Relaxed surfaces of GdSc14AlBa16O40 (Pm)

Miller indices refer to the conventional cell with roughly a = 11.9 Å, b = 8.0 Å, c = 11.8 Å, beta = 89.8°. A slab's termination, or an adsorbate's site, needn't be the most stable one. Unless it was free, the lattice is the bulk crystal's, which may come from another functional.

A (201) slab (2 Al, 32 Ba, 2 Gd, 80 O and 28 Sc atoms, net moment 14 μB), relaxed in r2SCAN with the first 63 atoms held:
144
Lattice="7.9833 0 0 0 26.4052 0 0 0 25.5762" pbc="T T F"
Sc 0 5.84 10.658
Sc 3.992 5.844 10.663
Ba 2.01 12.533 10.657
Ba 5.973 12.533 10.657
Sc 0 19.115 10.672
Sc 3.992 19.067 10.653
Ba 1.993 25.668 10.738
Ba 5.99 25.668 10.738
O 1.996 19.254 11.206
O 5.987 19.254 11.206
O 2 6.021 11.252
O 5.983 6.021 11.252
O 0 10.595 11.291
O 0 23.8 11.347
O 3.992 10.596 11.379
O 3.992 23.848 11.389
O 3.992 3.926 11.58
O 0 3.956 11.609
O 0 17.174 11.592
O 3.992 17.159 11.597
Ba 1.99 8.526 12.034
Ba 5.994 8.526 12.034
Ba 1.986 21.824 11.999
Ba 5.998 21.824 11.999
Sc 3.992 2.029 12.105
Sc 0 2.06 12.135
Sc 0 15.26 12.071
Sc 3.992 15.251 12.078
O 1.994 1.489 12.33
O 5.989 1.489 12.33
O 1.993 14.736 12.265
O 5.99 14.736 12.265
O 2.101 11.718 13.247
O 5.883 11.718 13.247
O 1.994 24.788 13.281
O 5.989 24.788 13.281
Gd 0 11.027 13.498
Sc 3.992 11.031 13.486
Ba 2 17.707 13.502
Ba 5.983 17.707 13.502
Sc 0 24.238 13.456
Sc 3.992 24.257 13.495
Ba 1.972 4.553 13.56
Ba 6.011 4.553 13.56
O 3.992 9.084 13.921
O 0 22.345 13.945
O 3.992 22.37 13.999
O 0 8.943 14.052
O 3.992 2.443 14.195
O 0 2.507 14.214
O 0 15.626 14.186
O 3.992 15.644 14.185
O 2.006 20.252 14.305
O 5.977 20.252 14.305
O 1.872 7.103 14.536
O 6.111 7.103 14.536
Sc 0 20.414 14.832
Ba 1.99 0.585 14.888
Ba 5.994 0.585 14.888
Sc 3.992 7.248 14.921
Ba 2.018 13.789 14.904
Ba 5.966 13.789 14.904
Sc 3.992 20.43 14.894
O 2.113 1.203 7.832
O 5.871 1.203 7.832
O 1.998 14.347 7.902
O 5.986 14.347 7.902
Gd 0 0.457 8.074
Sc 0 13.795 8.227
Sc 3.992 13.795 8.23
Sc 3.992 0.569 8.256
Ba 2.002 7.158 8.443
Ba 5.982 7.158 8.443
Ba 1.954 20.474 8.479
Ba 6.029 20.474 8.479
O 0 5.212 8.83
O 3.992 5.243 8.825
O 0 11.981 8.841
O 3.992 18.449 8.829
O 0 18.538 8.825
O 3.992 25.121 8.835
O 3.992 11.986 8.88
O 0 24.94 8.909
O 2.005 9.619 8.987
O 5.978 9.619 8.987
O 1.847 22.907 9.265
O 6.136 22.907 9.265
Sc 0 10.007 9.406
Ba 2.005 3.231 9.526
Ba 5.978 3.231 9.526
Sc 3.992 10.006 9.477
Ba 1.996 16.488 9.495
Ba 5.987 16.488 9.495
Sc 3.992 23.235 9.52
Al 0 23.237 9.631
O 0 7.844 10.044
O 3.992 21.104 9.991
O 0 1.37 10.089
O 3.992 1.357 10.113
O 3.992 7.854 10.086
O 0 14.631 10.054
O 3.992 14.639 10.053
O 0 21.149 10.12
Al 0 7.284 14.96
O 3.992 5.237 15.412
O 0 5.362 15.404
O 0 18.408 15.442
O 3.992 18.417 15.485
O 0 24.876 15.479
O 3.992 24.901 15.488
O 3.992 11.594 15.55
O 0 11.596 15.667
Ba 1.993 23.028 16.049
Ba 5.991 23.028 16.049
Sc 0 3.092 16.097
Sc 3.992 3.094 16.072
Sc 0 16.258 16.072
Sc 3.992 16.272 16.08
Ba 1.987 9.765 16.191
Ba 5.996 9.765 16.191
O 1.987 3.483 16.501
O 5.997 3.483 16.501
O 1.994 16.641 16.518
O 5.989 16.641 16.518
O 0 1.133 16.688
O 3.992 1.135 16.704
O 0 7.841 16.681
O 0 14.305 16.701
O 3.992 14.302 16.682
O 0 21.031 16.676
O 3.992 21.039 16.733
O 3.992 7.859 16.752
Ba 1.953 5.964 17.063
Ba 6.031 5.964 17.063
Ba 1.984 19.107 17.076
Ba 5.999 19.107 17.076
Sc 0 25.718 17.308
Sc 3.992 25.727 17.32
Sc 0 12.522 17.423
Sc 3.992 12.492 17.353
O 1.992 25.168 17.638
O 5.991 25.168 17.638
O 2.007 11.963 17.74
O 5.977 11.963 17.74
